Relaxed structures: CoAl(110) on HfO2(−111) (baddeleyite structure)

The metal film is strained to fit the substrate, and the learned potential PET-MAD placed it. DFT then relaxed the substrate's upper half and the film's two nearest planes, with the rest of the film rigid.

The substrate's slab alone (36 Hf and 72 O atoms), relaxed in r2SCAN+rVV10:
108
Lattice="9.9241 6.5133 0 -10.1822 6.5133 0 0 0 27.2994" pbc="T T F"
O 1.703 1.589 5.5
O -1.777 8.103 5.5
O 4.925 8.103 5.5
O -2.051 2.442 5.941
O -5.531 8.955 5.941
O 1.171 8.955 5.941
O -3.516 5.781 6.031
O 3.186 5.781 6.031
O -0.294 12.294 6.031
Hf -0.054 1.502 6.378
O 0.093 3.618 6.381
Hf -3.534 8.015 6.378
Hf 3.168 8.015 6.378
O -3.387 10.131 6.381
O 3.315 10.131 6.381
Hf -1.897 4.388 6.647
Hf 4.805 4.388 6.647
Hf 1.325 10.902 6.647
O -7.236 5.974 6.684
O -0.534 5.974 6.684
O 6.168 5.974 6.684
Hf -5.298 5.097 6.925
Hf 1.404 5.097 6.925
Hf -7.126 8.026 6.936
Hf -0.423 8.026 6.936
Hf 6.279 8.026 6.936
Hf -2.076 11.61 6.925
O -3.848 3.661 7.435
O 2.854 3.661 7.435
O -0.626 10.174 7.435
O -5.13 7.061 7.64
O 1.572 7.061 7.64
O 8.274 7.061 7.64
O 1.117 1.445 7.983
O -2.363 7.959 7.983
O 4.339 7.959 7.983
O -1.662 4.091 8.615
O 5.04 4.091 8.615
O 1.56 10.605 8.615
O -5.583 4.788 8.985
O 1.119 4.788 8.985
O -2.361 11.302 8.985
O -6.85 8.24 9.221
O -0.148 8.24 9.221
O 6.554 8.24 9.221
Hf -3.614 3.913 9.527
Hf 3.088 3.913 9.527
Hf -0.392 10.426 9.527
O -3.41 5.942 9.63
O 3.292 5.942 9.63
O -0.188 12.456 9.63
Hf -5.354 6.828 9.787
Hf 1.348 6.828 9.787
Hf 8.05 6.828 9.787
Hf 1.358 0.984 9.957
Hf -2.122 7.497 9.957
Hf 4.58 7.497 9.957
O -0.588 1.893 10.105
O -4.068 8.407 10.105
O 2.634 8.407 10.105
Hf -0.399 3.93 10.23
Hf -3.879 10.444 10.23
Hf 2.823 10.444 10.23
O -7.306 6.084 10.524
O -0.604 6.084 10.524
O 6.098 6.084 10.524
O 1.585 3.031 10.762
O -1.895 9.545 10.762
O 4.807 9.545 10.762
O -2.34 3.739 11.138
O 4.362 3.738 11.138
O 0.882 10.252 11.138
O -5.107 6.378 11.766
O 1.595 6.378 11.766
O 8.297 6.378 11.766
O 1.143 0.753 12.1
O -2.337 7.266 12.1
O 4.365 7.266 12.1
O -0.149 4.163 12.324
O -3.629 10.677 12.324
O 3.073 10.677 12.324
Hf 1.307 2.723 12.814
Hf -7.043 6.307 12.821
Hf -0.341 6.307 12.821
Hf 6.361 6.307 12.821
Hf -2.173 9.236 12.814
Hf 4.529 9.236 12.814
Hf -2.098 3.433 13.105
Hf 4.604 3.433 13.105
O -6.939 8.36 13.067
O -0.237 8.36 13.067
O 6.465 8.36 13.067
Hf 1.124 9.947 13.105
O -4.087 4.203 13.366
O 2.615 4.203 13.366
Hf -3.934 6.32 13.368
Hf 2.768 6.32 13.368
Hf 9.47 6.32 13.368
O -0.865 10.716 13.366
O -0.474 2.035 13.71
O -3.955 8.548 13.71
O 2.748 8.548 13.71
O -1.943 5.381 13.813
O 4.759 5.381 13.813
O 1.279 11.894 13.813
O -5.691 6.234 14.253
O 1.012 6.234 14.253
O 7.714 6.234 14.253

The strained film alone (44 Al and 44 Co atoms), relaxed in r2SCAN+rVV10:
88
Lattice="9.9241 6.5133 0 -10.1822 6.5133 0 0 0 27.2994" pbc="T T F"
Al 1.572 1.778 16.213
Al -1.182 2.37 16.213
Al -3.935 2.962 16.213
Al 5.157 5.331 16.213
Al 2.403 5.923 16.213
Al -0.35 6.515 16.213
Al -3.104 7.107 16.213
Al -5.857 7.699 16.213
Al 3.235 10.068 16.213
Al 0.482 10.66 16.213
Al -2.272 11.252 16.213
Co 3.365 3.553 16.343
Co 0.612 4.146 16.343
Co -2.142 4.738 16.343
Co -4.895 5.33 16.343
Co -7.649 5.922 16.343
Co 9.704 6.514 16.343
Co 6.95 7.106 16.343
Co 4.197 7.698 16.343
Co 1.443 8.29 16.343
Co -1.31 8.883 16.343
Co -4.064 9.475 16.343
Al 4.74 3.253 18.235
Al 1.986 3.845 18.235
Al -0.767 4.438 18.235
Al -3.521 5.03 18.235
Al -6.275 5.622 18.235
Al -9.028 6.214 18.235
Al 8.325 6.806 18.235
Al 5.571 7.398 18.235
Al 2.818 7.99 18.235
Al 0.064 8.582 18.235
Al -2.689 9.175 18.235
Co 0.194 2.069 18.267
Co -2.559 2.661 18.267
Co 6.533 5.03 18.267
Co 3.78 5.622 18.267
Co 1.026 6.214 18.267
Co -1.727 6.806 18.267
Co -4.481 7.398 18.267
Co -7.234 7.99 18.267
Co 4.611 9.767 18.267
Co 1.858 10.359 18.267
Co -0.896 10.951 18.267
Al 1.571 1.774 20.213
Al -1.182 2.366 20.213
Al -3.936 2.958 20.213
Co 3.364 3.55 20.213
Co 0.611 4.142 20.213
Co -2.143 4.734 20.213
Co -4.897 5.327 20.213
Al 5.157 5.327 20.213
Co -7.65 5.919 20.213
Al 2.403 5.919 20.213
Al -0.35 6.511 20.213
Co 9.703 6.511 20.213
Al -3.104 7.103 20.213
Co 6.949 7.103 20.213
Al -5.857 7.695 20.213
Co 4.196 7.695 20.213
Co 1.442 8.287 20.213
Co -1.311 8.879 20.213
Co -4.065 9.471 20.213
Al 3.235 10.063 20.213
Al 0.482 10.656 20.213
Al -2.272 11.248 20.213
Co 0.195 2.07 22.206
Co -2.559 2.662 22.206
Al 4.741 3.254 22.206
Al 1.987 3.846 22.206
Al -0.766 4.438 22.206
Al -3.52 5.031 22.206
Co 6.533 5.031 22.206
Al -6.273 5.623 22.206
Co 3.78 5.623 22.206
Al -9.027 6.215 22.206
Co 1.026 6.215 22.206
Co -1.727 6.807 22.206
Al 8.326 6.807 22.206
Co -4.481 7.399 22.206
Al 5.573 7.399 22.206
Co -7.234 7.991 22.206
Al 2.819 7.991 22.206
Al 0.066 8.583 22.206
Al -2.688 9.175 22.206
Co 4.612 9.767 22.206
Co 1.858 10.36 22.206
Co -0.895 10.952 22.206
